Relaxed surfaces of ZrMnPt6 (P4/mmm)

Miller indices refer to the conventional cell with roughly a = 4.0 Å, c = 8.0 Å. A slab's termination, or an adsorbate's site, needn't be the most stable one. Unless it was free, the lattice is the bulk crystal's, which may come from another functional.

A (112) slab (5 Mn, 30 Pt and 5 Zr atoms, net moment 24.3 μB), relaxed in r2SCAN:
40
Lattice="5.625 0 0 0 9.7054 0 0 0 24.2036" pbc="T T F"
Mn 2.813 1.574 7.516
Pt 1.43 4 7.49
Pt 4.195 4 7.49
Pt 2.813 6.424 7.48
Zr 0 6.452 7.54
Pt 0 1.558 7.607
Pt 1.392 8.898 7.607
Pt 4.233 8.898 7.607
Zr 2.813 4.811 9.705
Pt 1.411 2.356 9.828
Pt 4.214 2.356 9.828
Pt 0 4.803 9.796
Pt 1.403 7.249 9.829
Pt 4.222 7.249 9.829
Mn 0 9.652 9.807
Pt 2.813 9.657 9.867
Pt 1.408 0.736 12.111
Pt 4.217 0.736 12.111
Zr 0 3.185 12.102
Pt 2.813 3.185 12.102
Pt 1.408 5.634 12.093
Pt 4.217 5.634 12.093
Pt 0 8.038 12.102
Mn 2.813 8.038 12.102
Pt 2.813 6.419 14.337
Pt 0 1.567 14.408
Pt 1.411 4.015 14.376
Pt 4.214 4.015 14.376
Mn 0 6.423 14.397
Pt 1.403 8.827 14.375
Pt 4.222 8.827 14.375
Zr 2.813 1.56 14.498
Pt 0 4.812 16.597
Pt 1.392 7.177 16.596
Pt 4.233 7.177 16.596
Pt 1.43 2.371 16.713
Pt 4.195 2.371 16.713
Mn 2.813 4.797 16.687
Zr 0 9.624 16.663
Pt 2.813 9.652 16.723

A (113) slab (12 Mn, 72 Pt and 12 Zr atoms, net moment 57.2 μB), relaxed in r2SCAN:
96
Lattice="5.625 0 0 0 23.1297 0 0 0 26.5407" pbc="T T F"
Mn 0 2.733 7.64
Pt 2.813 2.872 7.657
Pt 1.371 5.177 7.959
Pt 4.254 5.177 7.959
Pt 1.426 16.8 8.019
Pt 4.199 16.8 8.019
Pt 2.813 19.112 8.431
Pt 0 7.495 8.452
Zr 2.813 7.512 8.513
Zr 0 19.073 8.524
Pt 1.421 9.864 9.046
Pt 4.204 9.864 9.046
Pt 1.389 21.444 9.021
Pt 4.236 21.444 9.021
Mn 2.813 0.656 9.243
Pt 0 0.619 9.359
Mn 0 12.19 9.416
Pt 2.813 12.147 9.488
Pt 1.389 14.53 9.844
Pt 4.236 14.53 9.844
Pt 1.403 2.979 9.932
Pt 4.222 2.979 9.932
Zr 0 5.44 10.305
Zr 2.813 16.986 10.31
Pt 2.813 5.411 10.388
Pt 0 16.932 10.37
Pt 1.409 7.806 10.911
Pt 4.216 7.806 10.911
Pt 1.406 19.376 10.902
Pt 4.219 19.376 10.902
Mn 0 21.739 11.326
Pt 0 10.158 11.419
Mn 2.813 10.159 11.351
Pt 2.813 21.729 11.388
Pt 1.412 0.947 11.809
Pt 4.213 0.947 11.809
Pt 1.404 12.523 11.832
Pt 4.221 12.523 11.832
Zr 0 14.891 12.246
Pt 0 3.367 12.3
Zr 2.813 3.352 12.341
Pt 2.813 14.914 12.301
Pt 1.406 5.756 12.801
Pt 4.219 5.756 12.801
Pt 1.402 17.306 12.777
Pt 4.223 17.306 12.777
Mn 0 8.115 13.278
Pt 2.813 8.119 13.281
Pt 0 19.673 13.26
Mn 2.813 19.677 13.262
Pt 1.406 22.035 13.739
Pt 4.219 22.035 13.739
Pt 1.41 10.485 13.764
Pt 4.215 10.485 13.764
Zr 0 1.31 14.2
Pt 2.813 1.295 14.241
Pt 0 12.878 14.239
Zr 2.813 12.9 14.295
Pt 1.401 3.715 14.732
Pt 4.224 3.715 14.732
Pt 1.409 15.269 14.708
Pt 4.216 15.269 14.708
Pt 2.813 17.634 15.122
Pt 0 6.063 15.152
Mn 2.813 6.053 15.215
Mn 0 17.633 15.189
Pt 1.407 8.415 15.639
Pt 4.218 8.415 15.639
Pt 1.404 19.986 15.629
Pt 4.221 19.986 15.629
Zr 0 10.806 16.23
Pt 2.813 10.86 16.17
Pt 0 22.381 16.153
Zr 2.813 22.352 16.236
Pt 1.41 1.683 16.608
Pt 4.215 1.683 16.608
Pt 1.423 13.262 16.697
Pt 4.202 13.262 16.697
Pt 0 15.645 17.052
Mn 2.813 15.602 17.124
Pt 2.813 4.043 17.182
Mn 0 4.007 17.297
Pt 1.423 6.348 17.52
Pt 4.202 6.348 17.52
Pt 1.392 17.928 17.494
Pt 4.233 17.928 17.494
Zr 2.813 8.719 18.017
Zr 0 20.279 18.028
Pt 0 8.68 18.11
Pt 2.813 20.297 18.089
Pt 1.386 10.992 18.522
Pt 4.239 10.992 18.522
Pt 1.442 22.615 18.581
Pt 4.183 22.615 18.581
Pt 0 1.79 18.883
Mn 2.813 1.929 18.901

A (001) slab (2 Mn, 12 Pt and 2 Zr atoms, net moment 9.8 μB), relaxed in r2SCAN with the first 8 atoms held:
16
Lattice="3.9775 0 0 0 3.9775 0 0 0 28.8717" pbc="T T F"
Zr 0 0 11.455
Pt 1.989 1.989 11.455
Pt 1.989 0 13.463
Pt 0 1.989 13.463
Mn 0 0 15.409
Pt 1.989 1.989 15.409
Pt 1.989 0 17.356
Pt 0 1.989 17.356
Mn 0 0 7.476
Pt 1.989 1.989 7.564
Pt 1.989 0 9.454
Pt 0 1.989 9.454
Zr 0 0 19.397
Pt 1.989 1.989 19.368
Pt 1.989 0 21.297
Pt 0 1.989 21.297

A (111) slab (8 Mn, 48 Pt and 8 Zr atoms, net moment 38.8 μB), relaxed in r2SCAN:
64
Lattice="5.625 0 0 0 16.7886 0 0 0 25.5998" pbc="T T F"
Mn 0 3.601 7.614
Pt 2.813 3.569 7.738
Pt 1.404 1.353 8.25
Pt 4.221 1.353 8.25
Pt 1.385 9.757 8.309
Pt 4.24 9.757 8.309
Pt 2.813 7.412 8.801
Pt 0 15.799 8.778
Zr 0 7.48 8.876
Zr 2.813 15.832 8.86
Pt 1.386 5.133 9.386
Pt 4.239 5.133 9.386
Pt 1.391 13.515 9.434
Pt 4.234 13.515 9.434
Mn 0 11.228 10.086
Pt 0 2.803 10.202
Mn 2.813 2.757 10.199
Pt 2.813 11.235 10.177
Pt 1.409 0.454 10.842
Pt 4.216 0.454 10.842
Pt 1.404 8.886 10.853
Pt 4.221 8.886 10.853
Zr 2.813 6.506 11.403
Zr 0 14.869 11.366
Pt 0 6.491 11.456
Pt 2.813 14.882 11.491
Pt 1.412 12.546 12.144
Pt 4.213 12.546 12.144
Pt 1.398 4.162 12.157
Pt 4.227 4.162 12.157
Mn 0 1.83 12.802
Pt 2.813 1.829 12.806
Pt 0 10.248 12.794
Mn 2.813 10.247 12.798
Pt 1.414 7.915 13.443
Pt 4.211 7.915 13.443
Pt 1.401 16.32 13.456
Pt 4.224 16.32 13.456
Pt 2.813 5.586 14.143
Pt 0 13.983 14.108
Zr 0 5.57 14.197
Zr 2.813 13.997 14.234
Pt 1.409 3.19 14.746
Pt 4.216 3.19 14.746
Pt 1.404 11.623 14.758
Pt 4.221 11.623 14.758
Pt 0 0.842 15.422
Mn 0 9.32 15.401
Pt 2.813 9.274 15.398
Mn 2.813 0.849 15.514
Pt 1.427 6.944 16.214
Pt 4.198 6.944 16.214
Pt 1.422 15.351 16.166
Pt 4.203 15.351 16.166
Zr 2.813 4.597 16.724
Zr 0 13.034 16.739
Pt 0 4.665 16.798
Pt 2.813 13.066 16.822
Pt 1.428 2.32 17.291
Pt 4.197 2.32 17.291
Pt 1.409 10.724 17.349
Pt 4.216 10.724 17.349
Pt 0 8.508 17.862
Mn 2.813 8.476 17.986
